Relaxed point defects in MoZn3N4 (Pmn21)

Each is one defect in a periodic cell, named by the atoms that it adds and removes. Nearby atoms may have rearranged, and its site needn't be the most stable one. Unless it was free, the lattice is the bulk crystal's, which may come from another functional.

Mo in place of one N atom (Mo9N31Zn24, charge +4, atomic moments summing to 0.9 μB), loosely relaxed in r2SCAN:
64
Lattice="6.4993 5.6224 -5.2961 6.4993 -5.6224 -5.2961 -6.4993 5.6224 -5.2961" pbc="T T T"
N 4.942 3.787 -13.886
N 8.033 3.887 -13.927
Zn 3.277 4.688 -13.259
Mo 6.469 4.7 -13.269
N 6.482 4.654 -11.427
N 8.098 1.722 -11.234
N 1.669 1.76 -11.197
N 4.74 1.853 -11.174
N 3.291 4.862 -11.206
N 1.748 7.498 -11.182
Zn 1.81 3.658 -10.927
Mo 3.234 0.938 -10.567
Mo 9.719 0.921 -10.563
Zn 8.052 3.731 -10.59
Zn 4.897 3.759 -10.621
Mo 3.271 6.609 -10.572
Zn 1.655 9.45 -10.643
Zn 6.301 0.978 -10.359
Mo -0.107 4.577 -8.998
N 9.734 0.945 -8.728
N 3.217 0.98 -8.72
N 3.222 6.568 -8.702
N -1.633 3.71 -8.629
N 5.021 3.71 -8.608
N 8.054 3.764 -8.568
N 4.994 -1.825 -8.465
N -0.028 0.842 -8.548
N 7.989 -1.854 -8.356
N 6.487 0.762 -8.378
N 1.452 3.819 -8.208
N 0.001 6.338 -8.246
Zn 3.43 4.619 -8.094
Zn 3.223 -0.884 -7.956
Zn 1.7 7.721 -8.041
Zn -1.632 1.845 -7.889
Zn 1.592 1.832 -7.865
Zn 4.799 1.865 -7.897
Zn 8.149 1.88 -7.93
Mo 6.517 4.633 -7.943
Zn -3.256 4.68 -7.917
Zn -1.633 7.518 -7.906
Mo 6.469 -0.969 -7.765
Mo 1.224 5.396 -6.899
N 6.458 4.64 -6.093
N 4.744 -3.887 -5.948
N 3.156 -0.821 -5.935
N 4.725 1.843 -5.892
N -1.7 1.892 -5.871
N -3.154 4.804 -5.901
N 3.056 4.758 -5.937
N 6.484 -0.961 -5.763
N 1.679 1.791 -5.836
Zn 6.49 1.17 -5.515
Zn 4.59 -2.016 -5.436
Zn 6.465 -4.721 -5.272
Zn -0.035 0.884 -5.295
Mo 3.213 0.92 -5.251
Zn 4.802 3.755 -5.304
Zn -1.579 3.788 -5.245
Zn 1.47 3.583 -5.063
N 3.272 0.938 -3.407
N -0.015 0.758 -3.278
Zn -1.592 1.817 -2.662
Zn 1.597 1.752 -2.632

Mo in place of one N atom (Mo9N31Zn24, charge +6, atomic moments summing to 0.9 μB), loosely relaxed in r2SCAN:
64
Lattice="6.4993 5.6224 -5.2961 6.4993 -5.6224 -5.2961 -6.4993 5.6224 -5.2961" pbc="T T T"
N 4.948 3.782 -13.888
N 8.045 3.781 -13.89
Mo 6.497 4.645 -13.275
N 6.497 4.635 -11.417
N 1.778 1.701 -11.251
N 3.249 4.823 -11.267
N 5.018 1.69 -11.109
N 7.973 1.685 -11.11
N 1.784 7.487 -11.135
Zn 1.843 3.579 -10.723
Zn 4.838 3.867 -10.674
Zn 8.156 3.866 -10.675
Mo 3.289 0.834 -10.607
Mo 9.703 0.832 -10.608
Mo 3.306 6.56 -10.573
Zn 1.658 9.411 -10.598
Zn 6.497 2.256 -9.459
Mo -0.004 4.562 -8.995
N 3.177 0.867 -8.788
N 9.816 0.867 -8.79
N 3.27 6.491 -8.714
N -0.003 0.761 -8.605
N -1.524 3.676 -8.595
N 1.517 3.677 -8.593
N 4.981 3.658 -8.625
N 8.014 3.66 -8.627
N 5.023 -1.857 -8.476
N 7.972 -1.858 -8.477
N -0.004 6.349 -8.22
Zn -1.69 7.523 -8.223
Zn 1.683 7.522 -8.222
N 6.498 0.789 -8.139
Zn 3.257 -0.997 -7.991
Zn 9.736 -0.996 -7.99
Zn 3.24 4.606 -7.979
Zn -1.56 1.787 -7.902
Zn 1.554 1.788 -7.903
Mo 6.498 4.626 -7.942
Mo 6.498 -1.018 -7.767
Zn 4.567 1.845 -7.807
Zn 8.427 1.846 -7.809
Mo -0.005 6.224 -6.294
N 6.497 4.63 -6.113
N 4.713 -3.922 -5.958
N 3.243 -0.8 -5.971
N -1.684 1.846 -5.889
N 1.678 1.844 -5.889
N -3.129 4.736 -5.947
N 3.126 4.733 -5.947
Zn 6.498 1.096 -5.85
N 4.712 1.863 -5.837
N 6.496 -1.018 -5.733
Zn 4.649 -2.046 -5.428
Zn 6.494 -4.719 -5.321
Zn -0.004 0.897 -5.304
Mo 3.188 0.937 -5.278
Zn -1.438 3.757 -5.28
Zn 1.438 3.754 -5.278
Zn 4.838 3.789 -5.3
N 3.222 0.869 -3.418
N -0.004 0.717 -3.286
Zn 3.256 -1.016 -2.682
Zn -1.596 1.796 -2.678
Zn 1.589 1.795 -2.677

Mo in place of one N atom (Mo9N31Zn24, charge +8, atomic moments summing to 0.8 μB), loosely relaxed in r2SCAN:
64
Lattice="6.4993 5.6224 -5.2961 6.4993 -5.6224 -5.2961 -6.4993 5.6224 -5.2961" pbc="T T T"
N 4.952 3.792 -13.911
N 8.041 3.792 -13.911
Mo 6.497 4.657 -13.282
N 6.497 4.647 -11.428
N 3.238 4.798 -11.274
N 1.781 1.696 -11.247
N 1.772 7.484 -11.152
N 5.055 1.743 -11.083
N 7.944 1.741 -11.09
Zn 1.845 3.564 -10.732
Zn 4.85 3.898 -10.669
Zn 8.143 3.894 -10.666
Mo 3.293 0.858 -10.604
Mo 9.703 0.857 -10.605
Mo 3.277 6.522 -10.586
Zn 1.61 9.415 -10.617
Zn 6.486 2.318 -9.374
Mo -0.003 4.582 -9.051
N 3.165 0.871 -8.802
N 9.83 0.872 -8.803
N 3.262 6.481 -8.723
N -0.003 0.775 -8.6
N -1.491 3.695 -8.594
N 1.484 3.694 -8.593
N 4.98 3.67 -8.622
N 8.011 3.669 -8.623
N 5.002 -1.874 -8.476
N 7.993 -1.877 -8.477
Zn -1.718 7.545 -8.265
Zn 1.713 7.547 -8.253
N 6.503 0.73 -8.226
N -0.005 6.33 -8.129
Zn 3.231 -0.983 -7.978
Zn 9.762 -0.982 -7.977
Zn 3.24 4.61 -7.986
Zn -1.545 1.803 -7.906
Zn 1.539 1.801 -7.906
Mo 6.497 4.655 -7.943
Mo 6.499 -1.04 -7.793
Zn 4.519 1.876 -7.812
Zn 8.468 1.872 -7.816
Mo -0.002 6.316 -6.274
N 6.497 4.67 -6.121
N 4.715 -3.926 -5.953
N 3.254 -0.827 -5.978
N -3.146 4.759 -5.963
N 3.142 4.758 -5.964
Zn 6.497 1.099 -5.908
N -1.706 1.801 -5.906
N 1.699 1.799 -5.906
N 4.723 1.86 -5.855
N 6.497 -1.014 -5.758
Zn 4.649 -2.058 -5.437
Zn 6.497 -4.708 -5.302
Zn -0.004 0.907 -5.312
Mo 3.216 0.897 -5.291
Zn 4.883 3.794 -5.322
Zn -1.83 3.575 -5.113
Zn 1.827 3.573 -5.113
N 3.23 0.855 -3.428
N -0.003 0.735 -3.3
Zn 3.253 -1.015 -2.688
Zn -1.596 1.764 -2.661
Zn 1.591 1.762 -2.659

Mo in place of one N atom (Mo9N31Zn24, charge -2, atomic moments summing to 0.9 μB), loosely relaxed in r2SCAN:
64
Lattice="6.4993 5.6224 -5.2961 6.4993 -5.6224 -5.2961 -6.4993 5.6224 -5.2961" pbc="T T T"
N 4.787 3.747 -13.914
N 7.972 3.764 -13.935
Mo 6.397 4.592 -13.328
Zn 3.267 4.916 -13.025
N 6.447 4.71 -11.49
N 4.808 1.796 -11.236
N 8.143 1.884 -11.207
N 1.714 7.456 -11.239
N 1.673 1.778 -11.139
N 3.239 4.803 -11.08
Mo 3.269 0.893 -10.653
Mo 9.701 0.994 -10.654
Zn 4.899 3.718 -10.657
Zn 1.615 9.376 -10.653
Zn 6.524 0.817 -10.587
Zn 8.079 3.82 -10.643
Mo 3.242 6.604 -10.561
Zn 1.576 3.709 -10.54
Zn 0.049 6.53 -10.532
N 3.333 0.8 -8.831
N 9.742 0.956 -8.753
N 3.231 6.64 -8.709
N -0.082 0.715 -8.649
N -1.575 3.75 -8.576
N 4.982 3.733 -8.633
N 8.033 3.802 -8.605
N 4.962 -1.862 -8.547
N 6.524 0.785 -8.538
N 1.577 3.739 -8.532
N 0.03 6.432 -8.522
N 8.008 -1.842 -8.126
Zn 3.307 4.699 -8.116
Zn 3.21 -1.055 -7.955
Zn 1.64 1.469 -7.988
Zn 4.865 1.825 -7.992
Zn 8.121 1.879 -7.979
Mo -0.026 4.621 -7.952
Mo 6.486 4.653 -8.008
Zn -1.611 7.399 -7.958
Zn -1.616 1.867 -7.941
Zn 1.582 7.502 -7.92
Mo 6.456 -0.948 -7.84
Mo 1.767 3.226 -6.333
N 6.459 4.657 -6.138
N 6.423 -0.959 -5.968
N 3.12 -0.745 -5.996
N 4.917 1.784 -5.972
N 0.059 4.546 -6.02
N -3.246 4.771 -5.996
N 3.153 4.902 -6.036
N 4.757 -3.738 -5.946
N -1.747 1.82 -5.91
Mo 3.26 1.115 -5.475
Zn 0.215 1.171 -5.453
Zn 4.824 3.733 -5.448
Zn 6.413 -4.685 -5.343
Zn 4.728 -1.799 -5.301
Zn -1.594 3.742 -5.277
Zn 2.776 3.194 -4.092
N 3.185 1.035 -3.499
N -0.044 0.772 -3.336
Zn 3.259 -0.888 -2.754
Zn -1.608 1.864 -2.66
Zn 1.513 1.702 -2.519

Mo in place of one Zn atom (Mo9N32Zn23, charge +3, atomic moments summing to 0.9 μB), loosely relaxed in r2SCAN:
64
Lattice="6.4993 5.6224 -5.2961 6.4993 -5.6224 -5.2961 -6.4993 5.6224 -5.2961" pbc="T T T"
N 4.98 3.794 -13.849
N 8.024 3.78 -13.843
Mo 6.505 4.632 -13.225
N 6.507 4.626 -11.397
N 1.727 1.827 -11.211
N 4.771 1.824 -11.224
N 8.218 1.833 -11.198
N 3.26 4.817 -11.209
N 1.713 7.454 -11.205
Zn 1.653 3.772 -10.678
Mo 3.254 0.948 -10.644
Zn 6.508 0.954 -10.597
Mo 9.752 0.951 -10.586
Zn 8.133 3.735 -10.557
Zn 4.853 3.75 -10.579
Mo 3.243 6.574 -10.588
Zn 1.617 9.364 -10.597
N 3.184 0.992 -8.687
N 9.76 0.951 -8.732
N 3.249 6.58 -8.733
N 4.955 -1.833 -8.565
N 8.031 -1.849 -8.567
N 6.492 0.79 -8.576
N -1.535 3.815 -8.567
N 4.978 3.769 -8.559
N 0.005 6.421 -8.569
N 0.082 0.884 -8.541
N 1.593 3.712 -8.535
N 8.037 3.779 -8.545
Mo 1.63 1.879 -7.971
Zn -1.613 7.495 -7.966
Zn 3.261 -1.014 -7.911
Mo 6.493 -0.959 -7.946
Zn 9.742 -0.939 -7.94
Zn -1.685 1.908 -7.925
Zn 4.951 1.876 -7.921
Zn 8.116 1.853 -7.938
Mo -0.03 4.692 -7.948
Zn 3.327 4.729 -7.925
Mo 6.508 4.661 -7.935
Zn 1.633 7.471 -7.918
N 6.498 -0.967 -6.086
N -0.04 4.679 -6.122
N 6.496 4.662 -6.073
N 1.632 1.852 -6.03
N 4.78 -3.783 -5.913
N 3.246 -0.792 -5.902
N -1.721 1.836 -5.921
N 4.779 1.817 -5.905
N -3.255 4.829 -5.92
N 3.239 4.806 -5.909
Zn 6.477 -4.684 -5.384
Zn 4.87 -1.874 -5.305
Zn -0.067 0.922 -5.269
Mo 3.26 0.947 -5.311
Zn 6.517 0.933 -5.311
Zn -1.642 3.742 -5.286
Zn 1.614 3.822 -5.27
Zn 4.865 3.759 -5.29
N 3.26 0.959 -3.481
N 0.017 0.796 -3.268
Zn 3.227 -0.94 -2.666
Zn 1.607 1.869 -2.675
Zn -1.611 1.865 -2.65
